Relaxed structures from a DFT study of these cases:
- the reaction Zr(HCOO)3* + F* + HCOOH(g) → Zr(HCOO)4* + HF(g) at a top Zr atom (originally bonded to already come out onto the surface, 6.4 Å from its site, and has 6 F) on fluorinated monoclinic ZrO2(-111), with 18.0 F per nm²
- the reaction Zr(HCOO)4* → Zr vacancy + Zr(HCOO)4(g) at a top Zr atom (originally bonded to already come out onto the surface, 6.4 Å from its site, and has 6 F) on fluorinated monoclinic ZrO2(-111), with 18.0 F per nm²
- the reaction Zr* + 4 F* → Zr vacancy + ZrF4(g) at a top Zr atom (originally bonded to already come out onto the surface, 6.4 Å from its site, and has 6 F) on fluorinated monoclinic ZrO2(-111), with 18.0 F per nm²
- the reaction Zr* + 4 F* + 4 HCOOH(g) → Zr vacancy + Zr(HCOO)4(g) + 4 HF(g) at a top Zr atom (originally bonded to already come out onto the surface, 6.4 Å from its site, and has 6 F) on fluorinated monoclinic ZrO2(-111), with 18.0 F per nm²
- a top Zr atom (originally bonded to already come out onto the surface, 6.4 Å from its site, and has 6 F) carrying 3 HCOO (the surface has 3 F fewer) on fluorinated monoclinic ZrO2(-111), with 18.0 F per nm²
- a top Zr atom (originally bonded to already come out onto the surface, 6.4 Å from its site, and has 6 F) carrying 4 HCOO (the surface has 4 F fewer) on fluorinated monoclinic ZrO2(-111), with 18.0 F per nm²

They can include metastable forms and reference structures, such as a clean host or a free molecule. Learned potentials proposed many of the starting structures, and made any amorphous part.

A slab (C4F44H4O56Zr36), relaxed in r2SCAN+rVV10 with the first 48 atoms held:
144
Lattice="11.9703 0 0 -4.9808 11.1149 0 0 0 30" pbc="T T F"
F 9.416 1.998 6.005
F 3.769 5.708 6.004
F -1.879 9.416 6
F 6.556 1.361 6.582
F 0.907 5.067 6.582
F 7.224 8.771 6.582
F 2.499 2.951 6.812
F 8.819 6.657 6.812
F 3.168 10.36 6.813
F -0.054 2.424 6.918
F 6.268 6.127 6.92
F 0.618 9.832 6.919
F 1.662 0.015 7.116
F 7.983 3.722 7.116
F 2.332 7.427 7.116
F 10.669 0.321 7.457
F 5.018 4.027 7.457
F -0.633 7.733 7.457
Zr 9.733 2.516 7.792
Zr 4.082 6.221 7.793
Zr -1.568 9.925 7.79
O 4.276 0.652 7.855
O -1.375 4.358 7.854
O 4.945 8.062 7.856
Zr 6.382 0.217 8.083
Zr 0.73 3.923 8.081
Zr 7.05 7.628 8.082
Zr 3.832 2.529 8.253
Zr -1.818 6.235 8.253
Zr 4.502 9.94 8.254
F 8.421 0.907 8.529
F 2.77 4.612 8.528
F -2.88 8.319 8.529
Zr 0.496 0.382 8.725
Zr 6.815 4.087 8.724
Zr 1.165 7.793 8.724
F 1.828 2.098 8.913
F 8.149 5.802 8.914
F 2.499 9.507 8.915
O 5.924 2.207 8.965
O 0.273 5.912 8.964
O 6.593 9.617 8.966
O -0.662 2.122 9.224
O 5.658 5.827 9.225
O 0.008 9.533 9.225
O 8.57 3.279 9.473
O 2.92 6.984 9.473
O -2.73 10.69 9.473
O 3.841 2.987 10.176
O -1.807 6.635 10.2
O 4.507 10.389 10.228
O 6.625 0.166 10.494
O 0.999 3.919 10.511
O 7.336 7.672 10.561
O 0.248 0.291 10.837
O 6.524 4.027 10.807
O 0.918 7.724 10.846
Zr 5.554 2 11.1
Zr -0.095 5.704 11.127
Zr 6.191 9.484 11.216
O 4.233 0.443 11.311
O 4.92 7.892 11.299
Zr 0.405 9.764 11.345
Zr -0.314 2.315 11.364
O -1.356 4.112 11.428
Zr 6.058 6.087 11.368
O 9.717 1.729 11.545
Zr 8.565 3.516 11.484
Zr 2.975 7.265 11.521
Zr -2.687 10.934 11.526
O 4.105 5.445 11.63
O -1.574 9.146 11.565
Zr 2.777 3.872 11.72
Zr 8.407 0.19 11.806
Zr -2.868 7.57 11.762
O 8.109 5.596 12.034
O 1.752 1.956 12.095
O 7.328 1.965 12.113
O 2.508 9.325 12.137
O 1.693 5.67 12.332
O -3.97 9.4 12.43
O 4.401 2.845 12.628
O -1.137 6.602 12.642
O 5.209 10.477 12.772
O 6.171 6.571 13.448
O 0.551 10.191 13.404
F 8.931 3.756 13.523
O -0.403 1.847 13.566
O 3.363 7.411 13.616
O 2.62 0.018 13.686
F 6.315 4.077 13.658
O -3.183 7.355 13.895
O 2.44 3.717 13.973
O 8.073 0.169 14.126
Zr 7.842 5.469 14.148
F 0.872 7.543 14.122
Zr 1.52 1.754 14.173
Zr 2.334 9.224 14.25
F 5.809 1.508 14.316
Zr 4.547 3.439 14.532
F 0.139 5.206 14.491
Zr 10.204 0.459 14.622
Zr 2.15 5.786 14.619
Zr -1.183 6.879 14.644
O -1.378 8.895 14.733
F 6.557 8.737 14.804
Zr -3.408 9.317 14.751
F -4.557 11.094 14.876
O 4.186 5.358 15.01
Zr -0.591 10.777 14.986
Zr 5.009 7.305 15.061
F 4.258 9.337 15.068
F 3.537 1.734 15.206
O -2.411 5.417 15.37
O 9.246 2.026 15.559
F 7.659 3.794 15.601
Zr 7.272 1.54 15.84
F 2.67 7.524 15.824
F 1 9.534 15.761
O 6.836 6.156 15.966
F -2.342 10.638 16.155
O 1.38 2.219 16.283
F 5.572 3.021 16.251
O -0.553 3.231 16.268
F 1.841 5.085 16.404
F -3.429 8.294 16.407
F 5.605 11.047 16.426
F 5.38 0.57 16.548
O -0.404 6.903 16.646
Zr 9.485 3.892 16.705
F 7.844 0.002 16.824
C 0.471 2.838 16.876
F 4.982 7.592 16.966
C 7.16 6.043 17.216
O 8.057 5.312 17.657
C -0.506 6.236 17.708
O 7.844 2.501 17.761
O -1.21 5.213 17.886
H 6.564 6.647 17.902
H 0.57 3.017 17.951
C 8.743 2.082 18.586
O 9.843 2.654 18.612
H 0.075 6.592 18.568
H 8.51 1.237 19.241

A slab (C4F44H4O56Zr36), relaxed in r2SCAN+rVV10 with the first 48 atoms held:
144
Lattice="11.9703 0 0 -4.9808 11.1149 0 0 0 30" pbc="T T F"
F 9.416 1.998 6.005
F 3.769 5.708 6.004
F -1.879 9.416 6
F 6.556 1.361 6.582
F 0.907 5.067 6.582
F 7.224 8.771 6.582
F 2.499 2.951 6.812
F 8.819 6.657 6.812
F 3.168 10.36 6.813
F -0.054 2.424 6.918
F 6.268 6.127 6.92
F 0.618 9.832 6.919
F 1.662 0.015 7.116
F 7.983 3.722 7.116
F 2.332 7.427 7.116
F 10.669 0.321 7.457
F 5.018 4.027 7.457
F -0.633 7.733 7.457
Zr 9.733 2.516 7.792
Zr 4.082 6.221 7.793
Zr -1.568 9.925 7.79
O 4.276 0.652 7.855
O -1.375 4.358 7.854
O 4.945 8.062 7.856
Zr 6.382 0.217 8.083
Zr 0.73 3.923 8.081
Zr 7.05 7.628 8.082
Zr 3.832 2.529 8.253
Zr -1.818 6.235 8.253
Zr 4.502 9.94 8.254
F 8.421 0.907 8.529
F 2.77 4.612 8.528
F -2.88 8.319 8.529
Zr 0.496 0.382 8.725
Zr 6.815 4.087 8.724
Zr 1.165 7.793 8.724
F 1.828 2.098 8.913
F 8.149 5.802 8.914
F 2.499 9.507 8.915
O 5.924 2.207 8.965
O 0.273 5.912 8.964
O 6.593 9.617 8.966
O -0.662 2.122 9.224
O 5.658 5.827 9.225
O 0.008 9.533 9.225
O 8.57 3.279 9.473
O 2.92 6.984 9.473
O -2.73 10.69 9.473
O 3.828 2.982 10.179
O -1.809 6.608 10.205
O 4.507 10.365 10.225
O 6.61 0.15 10.496
O 0.985 3.925 10.508
O 7.339 7.666 10.568
O 0.258 0.288 10.831
O 6.508 4.024 10.802
O 0.916 7.727 10.854
Zr 5.54 2.003 11.105
Zr -0.105 5.704 11.15
Zr 6.188 9.478 11.2
O 4.916 7.887 11.315
O 4.23 0.443 11.352
Zr -0.324 2.315 11.354
Zr 6.048 6.082 11.359
Zr 0.414 9.758 11.355
O 9.714 1.718 11.522
Zr 8.561 3.5 11.478
O -1.361 4.104 11.473
Zr 2.965 7.281 11.548
O -1.58 9.15 11.507
Zr -2.687 10.935 11.514
O 4.097 5.451 11.638
Zr 2.767 3.879 11.724
Zr 8.399 0.176 11.81
Zr -2.85 7.555 11.752
O 8.097 5.558 12.028
O 1.73 1.975 12.1
O 7.317 1.964 12.076
O 2.521 9.313 12.185
O 1.68 5.662 12.343
O -3.962 9.394 12.459
O 4.389 2.87 12.637
O -1.152 6.592 12.67
O 5.29 10.489 12.743
O 0.643 10.281 13.42
O 6.163 6.579 13.451
O -0.432 1.858 13.584
F 8.841 3.656 13.557
O 2.555 0.054 13.671
F 6.297 4.08 13.734
O 3.317 7.382 13.661
O -3.244 7.31 13.821
O 8.162 0.246 13.981
O 2.405 3.721 13.996
Zr 7.844 5.44 14.131
F 0.85 7.552 14.081
Zr 1.483 1.776 14.172
F 5.83 1.568 14.277
O -1.422 8.957 14.332
Zr 2.301 9.252 14.378
F 0.103 5.244 14.548
Zr 10.213 0.428 14.594
Zr 4.515 3.441 14.559
Zr 2.109 5.807 14.628
Zr -3.405 9.298 14.636
Zr -1.242 6.961 14.696
F 4.372 9.294 14.85
Zr -0.633 10.77 14.902
F -4.564 11.08 14.895
O 4.15 5.358 15.035
Zr 5.015 7.266 15.047
F 6.688 8.627 15.107
F 3.533 1.695 15.171
O 9.567 5.358 15.291
O 9.223 1.931 15.694
F 7.66 3.676 15.748
F 0.67 9.335 15.728
Zr 7.258 1.451 15.78
F 2.603 7.616 15.855
O 6.853 6.082 15.964
F -2.837 7.944 16.124
F -2.348 10.47 16.122
F 2.676 10.603 16.186
O 1.497 2.184 16.343
O -0.511 3.028 16.339
F 5.515 2.981 16.263
F 1.845 5.101 16.43
F 5.543 10.927 16.391
F 5.388 0.501 16.463
Zr 9.582 3.873 16.629
O -0.353 6.883 16.645
C 0.571 2.766 16.932
F 4.952 7.519 16.959
C 7.214 5.995 17.204
O 8.143 5.3 17.635
C -0.393 6.164 17.669
O -1.081 5.119 17.815
O 7.413 1.637 17.892
H 6.618 6.594 17.896
H 0.687 3.034 17.987
O 9.175 2.858 18.496
H 0.224 6.476 18.52
C 8.273 2.018 18.725
H 8.218 1.59 19.732

A slab (C4F44H4O56Zr36), relaxed in r2SCAN+rVV10 with the first 48 atoms held:
144
Lattice="11.9703 0 0 -4.9808 11.1149 0 0 0 30" pbc="T T F"
F 9.416 1.998 6.005
F 3.769 5.708 6.004
F -1.879 9.416 6
F 6.556 1.361 6.582
F 0.907 5.067 6.582
F 7.224 8.771 6.582
F 2.499 2.951 6.812
F 8.819 6.657 6.812
F 3.168 10.36 6.813
F -0.054 2.424 6.918
F 6.268 6.127 6.92
F 0.618 9.832 6.919
F 1.662 0.015 7.116
F 7.983 3.722 7.116
F 2.332 7.427 7.116
F 10.669 0.321 7.457
F 5.018 4.027 7.457
F -0.633 7.733 7.457
Zr 9.733 2.516 7.792
Zr 4.082 6.221 7.793
Zr -1.568 9.925 7.79
O 4.276 0.652 7.855
O -1.375 4.358 7.854
O 4.945 8.062 7.856
Zr 6.382 0.217 8.083
Zr 0.73 3.923 8.081
Zr 7.05 7.628 8.082
Zr 3.832 2.529 8.253
Zr -1.818 6.235 8.253
Zr 4.502 9.94 8.254
F 8.421 0.907 8.529
F 2.77 4.612 8.528
F -2.88 8.319 8.529
Zr 0.496 0.382 8.725
Zr 6.815 4.087 8.724
Zr 1.165 7.793 8.724
F 1.828 2.098 8.913
F 8.149 5.802 8.914
F 2.499 9.507 8.915
O 5.924 2.207 8.965
O 0.273 5.912 8.964
O 6.593 9.617 8.966
O -0.662 2.122 9.224
O 5.658 5.827 9.225
O 0.008 9.533 9.225
O 8.57 3.279 9.473
O 2.92 6.984 9.473
O -2.73 10.69 9.473
O 3.831 2.982 10.179
O -1.81 6.62 10.201
O 4.506 10.368 10.224
O 6.613 0.153 10.498
O 0.99 3.919 10.503
O 7.335 7.661 10.56
O 0.257 0.292 10.832
O 6.515 4.029 10.805
O 0.917 7.727 10.85
Zr 5.543 2.001 11.103
Zr -0.095 5.698 11.125
Zr 6.19 9.481 11.204
O 4.231 0.442 11.346
O 4.917 7.89 11.321
Zr -0.322 2.313 11.358
Zr 6.049 6.082 11.358
Zr 0.414 9.76 11.359
O 9.715 1.726 11.526
Zr 8.564 3.507 11.48
O -1.357 4.108 11.464
Zr 2.965 7.282 11.543
O -1.574 9.144 11.549
Zr -2.688 10.93 11.523
O 4.094 5.451 11.631
Zr 2.772 3.878 11.722
Zr 8.401 0.182 11.809
Zr -2.868 7.561 11.756
O 8.106 5.571 12.037
O 1.738 1.968 12.106
O 7.32 1.97 12.08
O 2.508 9.32 12.187
O 1.678 5.663 12.335
O -3.967 9.388 12.433
O 4.399 2.873 12.633
O -1.142 6.593 12.64
O 5.28 10.497 12.744
O 6.154 6.539 13.444
O 0.592 10.24 13.43
O -0.425 1.854 13.584
F 8.863 3.68 13.563
O 3.318 7.382 13.649
O 2.562 0.028 13.68
F 6.32 4.047 13.747
O -3.218 7.322 13.861
O 8.145 0.243 13.98
O 2.417 3.724 13.988
Zr 7.836 5.446 14.143
F 0.854 7.539 14.09
Zr 1.493 1.765 14.173
F 5.823 1.538 14.29
Zr 2.294 9.261 14.369
F 0.113 5.208 14.528
O -1.437 8.912 14.539
Zr 10.2 0.428 14.6
Zr 4.522 3.438 14.553
Zr 2.126 5.798 14.619
Zr -1.211 6.908 14.628
Zr -3.434 9.311 14.707
F 6.586 8.691 14.854
F 4.325 9.311 14.869
F -4.561 11.113 14.936
O 4.153 5.355 15.042
Zr 5.003 7.281 15.033
Zr -0.636 10.758 14.955
F 3.538 1.701 15.164
O -2.409 5.391 15.319
O 9.215 1.944 15.697
Zr 7.25 1.467 15.799
F 7.664 3.705 15.762
F 2.628 7.607 15.845
F 0.729 9.356 15.752
O 6.842 6.118 15.955
F -2.353 10.566 16.153
F 2.693 10.656 16.223
O 1.512 2.263 16.32
F 5.525 2.981 16.26
F -3.274 8.172 16.311
O -0.528 3.026 16.374
F 1.808 5.151 16.43
F 5.531 10.917 16.391
F 5.376 0.511 16.5
Zr 9.576 3.89 16.648
O -0.443 6.937 16.637
C 0.584 2.82 16.931
F 4.986 7.601 16.933
C 7.227 6.065 17.193
O 8.138 5.352 17.631
C -0.455 6.226 17.668
O -1.088 5.147 17.818
O 7.389 1.684 17.914
H 6.663 6.706 17.873
H 0.727 3.113 17.975
O 9.147 2.909 18.52
H 0.134 6.577 18.524
C 8.232 2.08 18.753
H 8.155 1.682 19.771

A slab (C4F44H4O56Zr36), relaxed in r2SCAN+rVV10 with the first 48 atoms held:
144
Lattice="11.9703 0 0 -4.9808 11.1149 0 0 0 30" pbc="T T F"
F 9.416 1.998 6.005
F 3.769 5.708 6.004
F -1.879 9.416 6
F 6.556 1.361 6.582
F 0.907 5.067 6.582
F 7.224 8.771 6.582
F 2.499 2.951 6.812
F 8.819 6.657 6.812
F 3.168 10.36 6.813
F -0.054 2.424 6.918
F 6.268 6.127 6.92
F 0.618 9.832 6.919
F 1.662 0.015 7.116
F 7.983 3.722 7.116
F 2.332 7.427 7.116
F 10.669 0.321 7.457
F 5.018 4.027 7.457
F -0.633 7.733 7.457
Zr 9.733 2.516 7.792
Zr 4.082 6.221 7.793
Zr -1.568 9.925 7.79
O 4.276 0.652 7.855
O -1.375 4.358 7.854
O 4.945 8.062 7.856
Zr 6.382 0.217 8.083
Zr 0.73 3.923 8.081
Zr 7.05 7.628 8.082
Zr 3.832 2.529 8.253
Zr -1.818 6.235 8.253
Zr 4.502 9.94 8.254
F 8.421 0.907 8.529
F 2.77 4.612 8.528
F -2.88 8.319 8.529
Zr 0.496 0.382 8.725
Zr 6.815 4.087 8.724
Zr 1.165 7.793 8.724
F 1.828 2.098 8.913
F 8.149 5.802 8.914
F 2.499 9.507 8.915
O 5.924 2.207 8.965
O 0.273 5.912 8.964
O 6.593 9.617 8.966
O -0.662 2.122 9.224
O 5.658 5.827 9.225
O 0.008 9.533 9.225
O 8.57 3.279 9.473
O 2.92 6.984 9.473
O -2.73 10.69 9.473
O 3.832 2.982 10.18
O -1.812 6.622 10.203
O 4.504 10.356 10.222
O 6.613 0.153 10.496
O 0.988 3.923 10.496
O 7.34 7.654 10.574
O 0.256 0.285 10.832
O 6.517 4.031 10.81
O 0.92 7.73 10.85
Zr 5.539 2 11.104
Zr -0.093 5.697 11.119
Zr 6.194 9.48 11.203
O 4.233 0.44 11.341
Zr -0.328 2.315 11.348
O 4.926 7.888 11.344
Zr 6.056 6.077 11.368
Zr 0.414 9.758 11.366
O 9.7 1.722 11.491
Zr 8.562 3.502 11.48
O -1.36 4.112 11.469
Zr 2.967 7.283 11.544
Zr -2.683 10.928 11.527
O 4.092 5.454 11.619
O -1.571 9.139 11.561
Zr 2.772 3.887 11.717
Zr 8.396 0.183 11.799
Zr -2.864 7.551 11.772
O 1.733 1.969 12.086
O 7.307 1.969 12.086
O 8.122 5.557 12.061
O 2.508 9.326 12.197
O 1.678 5.668 12.327
O -3.952 9.385 12.438
O 4.403 2.886 12.647
O -1.131 6.596 12.641
O 5.261 10.498 12.73
O 6.157 6.464 13.45
O 0.574 10.21 13.443
O -0.458 1.861 13.511
F 8.835 3.626 13.575
O 2.619 0.073 13.683
O 3.321 7.378 13.653
F 6.351 3.963 13.867
O -3.207 7.297 13.899
O 8.149 0.298 13.984
O 2.402 3.728 13.967
Zr 1.472 1.797 14.145
F 0.854 7.533 14.098
Zr 7.858 5.397 14.173
F 5.714 1.471 14.316
Zr 2.285 9.259 14.378
F 0.126 5.187 14.54
Zr 10.204 0.449 14.561
Zr 4.486 3.415 14.576
Zr 2.129 5.797 14.632
Zr -1.204 6.879 14.625
O -1.445 8.899 14.616
Zr -3.436 9.302 14.712
F 6.571 8.67 14.759
F -4.575 11.078 14.782
F 4.315 9.32 14.874
O 4.16 5.34 15.035
Zr 5.013 7.273 15.016
Zr -0.647 10.776 14.977
F 3.379 1.793 15.349
O -2.357 5.317 15.325
O 9.292 1.999 15.708
Zr 7.28 1.508 15.77
F 2.622 7.609 15.849
F 0.743 9.375 15.765
F 7.701 3.71 15.907
O 0.697 2.391 16.009
O 6.883 6.136 15.954
F -2.408 10.615 16.151
F 2.702 10.7 16.211
F 5.551 2.96 16.251
F 5.608 10.937 16.344
F 1.856 5.137 16.432
F -3.403 8.266 16.375
F 5.354 0.519 16.511
O -0.384 6.985 16.612
Zr 9.627 3.879 16.779
F 4.997 7.588 16.913
C 0.26 2.111 17.162
C 7.334 6.187 17.173
O -0.797 2.574 17.62
O 8.278 5.527 17.616
C -0.351 6.247 17.622
O -0.93 5.136 17.736
H 0.846 1.429 17.79
H 6.789 6.866 17.83
O 7.328 1.582 17.892
H 0.225 6.597 18.485
O 8.732 3.166 18.579
C 7.909 2.243 18.783
H 7.676 1.996 19.824

A slab (C4F44H4O56Zr36), relaxed in r2SCAN+rVV10 with the first 48 atoms held:
144
Lattice="11.9703 0 0 -4.9808 11.1149 0 0 0 30" pbc="T T F"
F 9.416 1.998 6.005
F 3.769 5.708 6.004
F -1.879 9.416 6
F 6.556 1.361 6.582
F 0.907 5.067 6.582
F 7.224 8.771 6.582
F 2.499 2.951 6.812
F 8.819 6.657 6.812
F 3.168 10.36 6.813
F -0.054 2.424 6.918
F 6.268 6.127 6.92
F 0.618 9.832 6.919
F 1.662 0.015 7.116
F 7.983 3.722 7.116
F 2.332 7.427 7.116
F 10.669 0.321 7.457
F 5.018 4.027 7.457
F -0.633 7.733 7.457
Zr 9.733 2.516 7.792
Zr 4.082 6.221 7.793
Zr -1.568 9.925 7.79
O 4.276 0.652 7.855
O -1.375 4.358 7.854
O 4.945 8.062 7.856
Zr 6.382 0.217 8.083
Zr 0.73 3.923 8.081
Zr 7.05 7.628 8.082
Zr 3.832 2.529 8.253
Zr -1.818 6.235 8.253
Zr 4.502 9.94 8.254
F 8.421 0.907 8.529
F 2.77 4.612 8.528
F -2.88 8.319 8.529
Zr 0.496 0.382 8.725
Zr 6.815 4.087 8.724
Zr 1.165 7.793 8.724
F 1.828 2.098 8.913
F 8.149 5.802 8.914
F 2.499 9.507 8.915
O 5.924 2.207 8.965
O 0.273 5.912 8.964
O 6.593 9.617 8.966
O -0.662 2.122 9.224
O 5.658 5.827 9.225
O 0.008 9.533 9.225
O 8.57 3.279 9.473
O 2.92 6.984 9.473
O -2.73 10.69 9.473
O 3.838 2.953 10.208
O -1.803 6.656 10.201
O 4.532 10.415 10.192
O 6.665 0.234 10.537
O 1.008 3.934 10.549
O 7.341 7.635 10.552
O 0.233 0.312 10.826
O 6.552 4.008 10.817
O 0.899 7.708 10.842
Zr 5.544 2.031 11.142
Zr 6.221 9.434 11.145
Zr -0.112 5.739 11.168
O 4.914 7.867 11.235
O 4.25 0.466 11.314
Zr -0.255 2.354 11.307
O -1.402 4.144 11.322
Zr 6.04 6.071 11.336
Zr 0.405 9.776 11.354
Zr 8.619 3.544 11.481
Zr 2.969 7.255 11.511
Zr -2.686 10.985 11.545
O 4.075 5.439 11.576
O -1.559 9.164 11.597
O 9.764 1.743 11.661
Zr 8.446 0.147 11.775
Zr 2.799 3.851 11.815
Zr -2.835 7.579 11.779
O 1.765 1.909 12.121
O 8.103 5.562 12.089
O 2.483 9.308 12.062
O 7.343 2.005 12.322
O -3.959 9.412 12.339
O 1.674 5.675 12.373
O 4.528 2.946 12.698
O -1.182 6.593 12.696
O 5.112 10.25 12.67
F -0.169 2.804 13.385
O 6.061 6.458 13.388
O 0.528 10.157 13.395
O 3.311 7.413 13.622
O 2.686 0.066 13.717
F 8.868 3.718 13.694
O -3.246 7.461 13.886
O 8.105 0.053 13.974
O 2.457 3.756 13.975
F 0.755 7.622 14.017
O 0.139 0.231 14.065
Zr 7.727 5.566 14.174
Zr 2.199 9.208 14.192
Zr 1.447 1.746 14.301
O 6.552 3.906 14.498
F 6.317 8.857 14.544
Zr 7.567 2.059 14.604
F 0.067 5.309 14.634
Zr 2.071 5.786 14.569
Zr -3.547 9.51 14.575
Zr 5.265 10.919 14.65
O 5.667 1.477 14.738
Zr 4.575 3.402 14.723
Zr -1.249 7.051 14.77
F 9.75 1.741 14.888
O -1.516 9.066 14.895
O 4.087 5.389 15.043
Zr -0.581 10.949 15.05
Zr 4.942 7.217 15.115
F 4.05 9.254 15.299
F 3.294 1.825 15.375
F 9.403 5.572 15.453
F 6.751 6.334 15.802
F 2.409 7.516 15.78
F 1.211 9.943 15.802
F 0.735 2.649 15.964
O 1.667 0.043 16.054
F -3.769 8.555 16.251
F 7.76 2.158 16.503
F -0.359 7.136 16.471
F 5.885 10.662 16.452
O 1.798 5.091 16.606
O 4.832 3.348 16.842
F 4.796 7.359 17.004
F -0.725 11.087 16.963
C -3.476 11.081 17.336
H 9.277 3.565 17.593
C 10.353 3.393 17.707
O -0.807 4.374 17.682
C 1.841 5.705 17.736
H 2.12 6.758 17.767
H -3.403 10.08 17.766
O 10.804 2.23 17.871
C 4.253 3.019 17.909
O 3.017 2.901 18.039
O 1.279 0.929 18.064
Zr 0.889 3.077 18.133
H 4.884 2.831 18.785
O 1.572 5.087 18.779
F 0.603 2.845 19.975

A slab (C4F44H4O56Zr36), relaxed in r2SCAN+rVV10 with the first 48 atoms held:
144
Lattice="11.9703 0 0 -4.9808 11.1149 0 0 0 30" pbc="T T F"
F 9.416 1.998 6.005
F 3.769 5.708 6.004
F -1.879 9.416 6
F 6.556 1.361 6.582
F 0.907 5.067 6.582
F 7.224 8.771 6.582
F 2.499 2.951 6.812
F 8.819 6.657 6.812
F 3.168 10.36 6.813
F -0.054 2.424 6.918
F 6.268 6.127 6.92
F 0.618 9.832 6.919
F 1.662 0.015 7.116
F 7.983 3.722 7.116
F 2.332 7.427 7.116
F 10.669 0.321 7.457
F 5.018 4.027 7.457
F -0.633 7.733 7.457
Zr 9.733 2.516 7.792
Zr 4.082 6.221 7.793
Zr -1.568 9.925 7.79
O 4.276 0.652 7.855
O -1.375 4.358 7.854
O 4.945 8.062 7.856
Zr 6.382 0.217 8.083
Zr 0.73 3.923 8.081
Zr 7.05 7.628 8.082
Zr 3.832 2.529 8.253
Zr -1.818 6.235 8.253
Zr 4.502 9.94 8.254
F 8.421 0.907 8.529
F 2.77 4.612 8.528
F -2.88 8.319 8.529
Zr 0.496 0.382 8.725
Zr 6.815 4.087 8.724
Zr 1.165 7.793 8.724
F 1.828 2.098 8.913
F 8.149 5.802 8.914
F 2.499 9.507 8.915
O 5.924 2.207 8.965
O 0.273 5.912 8.964
O 6.593 9.617 8.966
O -0.662 2.122 9.224
O 5.658 5.827 9.225
O 0.008 9.533 9.225
O 8.57 3.279 9.473
O 2.92 6.984 9.473
O -2.73 10.69 9.473
O 3.848 2.943 10.22
O -1.812 6.657 10.206
O 4.53 10.385 10.189
O 6.668 0.257 10.546
O 1.014 3.936 10.558
O 7.329 7.636 10.556
O 0.23 0.307 10.822
O 6.552 4.004 10.827
O 0.886 7.695 10.837
Zr 5.561 2.03 11.155
Zr -0.127 5.746 11.177
Zr 6.209 9.435 11.156
O 4.252 0.465 11.319
Zr -0.268 2.356 11.28
O -1.408 4.157 11.314
O 4.908 7.857 11.273
Zr 0.399 9.775 11.339
Zr 6.037 6.074 11.361
Zr 8.61 3.557 11.494
Zr 2.963 7.243 11.514
Zr -2.683 10.957 11.53
O 9.748 1.758 11.562
O 4.068 5.42 11.582
O -1.565 9.155 11.586
Zr 8.459 0.169 11.758
Zr 2.798 3.841 11.817
Zr -2.856 7.577 11.796
O 2.456 9.288 12.017
O 1.788 1.871 12.097
O 8.083 5.59 12.105
O -3.97 9.409 12.345
O 7.355 2.031 12.402
O 1.668 5.675 12.391
O 4.554 2.914 12.734
O -1.181 6.626 12.709
O 5.124 10.269 12.678
F -0.12 2.835 13.311
O 6.029 6.416 13.428
O 0.487 10.145 13.387
O 3.273 7.413 13.64
O 2.67 0.025 13.741
F 8.876 3.794 13.663
O 3.075 11.112 13.821
O 2.454 3.725 13.949
O -3.274 7.493 13.916
O 0.111 0.198 14.125
F 0.776 7.61 14.144
Zr 2.195 9.23 14.131
Zr 1.45 1.701 14.216
Zr 7.71 5.558 14.219
F 9.857 1.739 14.388
O 6.592 3.862 14.607
F 0.038 5.297 14.604
Zr 2.05 5.73 14.561
F 6.235 8.854 14.604
Zr -3.6 9.523 14.609
Zr 7.684 2.018 14.701
Zr 4.629 3.362 14.732
Zr 5.159 10.892 14.706
Zr -1.258 7.081 14.784
O 5.768 1.463 14.922
O -1.559 9.081 14.992
O 4.087 5.314 15.067
Zr -0.565 10.928 15.078
Zr 4.868 7.176 15.196
F 3.305 1.805 15.337
F 3.961 9.23 15.349
F 9.396 5.658 15.477
F 0.534 2.685 15.767
F 6.726 6.323 15.837
F 1.164 9.829 15.782
F 2.576 7.227 15.904
O 1.595 0.206 16.119
F 8.387 0.65 16.074
O 8.697 3.209 16.317
F -3.869 8.696 16.332
F 1.662 4.833 16.475
F -0.416 7.01 16.51
F 5.883 10.812 16.507
O 4.696 3.36 16.938
F -0.755 11.072 16.983
C 9.629 2.831 17.066
F 4.922 7.483 17.067
C 1.195 0.245 17.324
O -1.324 3.534 17.359
H 9.576 1.826 17.505
Zr 0.772 3.412 17.694
O 0.882 1.291 17.944
H -3.848 10.407 17.854
C 4.055 3.295 18
O 2.802 3.141 18.099
H 4.611 3.371 18.943
O 0.604 5.175 18.97
O 0.23 3.204 19.831
C 0.307 4.458 19.972
H 0.127 4.923 20.949
